Relaxed point defects in La2GaN (Cmcm)

Each is one defect in a periodic cell, named by the atoms that it adds and removes. Nearby atoms may have rearranged, and its site needn't be the most stable one. Unless it was free, the lattice is the bulk crystal's, which may come from another functional.

One N vacancy (Ga12La24N11), relaxed in r2SCAN:
47
Lattice="0 0 10.0805 5.5709 -9.7475 0 22.2838 -19.4951 0" pbc="T T T"
La 24.23 -23.531 1.26
Ga 20.364 -20.323 1.26
La 14.714 -17.632 1.26
La 18.712 -17.632 1.26
N 12.932 -15.794 1.26
La 11.142 -13.873 1.26
La 14.767 -13.783 1.26
Ga 7.491 -10.576 1.26
Ga 11.142 -10.542 1.26
La 5.571 -7.803 1.26
N 3.781 -6.046 1.26
Ga 16.713 -18.609 3.731
N 24.173 -23.277 3.763
La 22.284 -21.48 3.766
Ga 20.397 -18.711 3.845
La 13.024 -15.44 3.783
La 16.713 -15.316 3.813
N 11.142 -13.573 3.79
N 14.824 -13.53 3.763
La 9.306 -11.758 3.766
La 12.978 -11.758 3.766
Ga 7.458 -8.964 3.845
La 3.689 -5.693 3.783
La 24.122 -23.542 6.3
Ga 20.403 -20.282 6.3
La 14.865 -17.474 6.3
La 18.56 -17.474 6.3
N 12.997 -15.671 6.3
N 16.713 -15.656 6.3
La 11.142 -13.842 6.3
La 14.874 -13.794 6.3
Ga 7.452 -10.534 6.3
Ga 11.142 -10.536 6.3
La 5.571 -7.751 6.3
N 3.716 -5.924 6.3
N 24.173 -23.277 8.837
La 22.284 -21.48 8.834
Ga 20.397 -18.711 8.756
La 13.024 -15.44 8.817
La 16.713 -15.316 8.788
N 11.142 -13.573 8.811
N 14.824 -13.53 8.837
La 9.306 -11.758 8.835
La 12.978 -11.758 8.835
Ga 7.458 -8.964 8.756
La 3.689 -5.693 8.817
Ga 16.713 -18.609 8.87
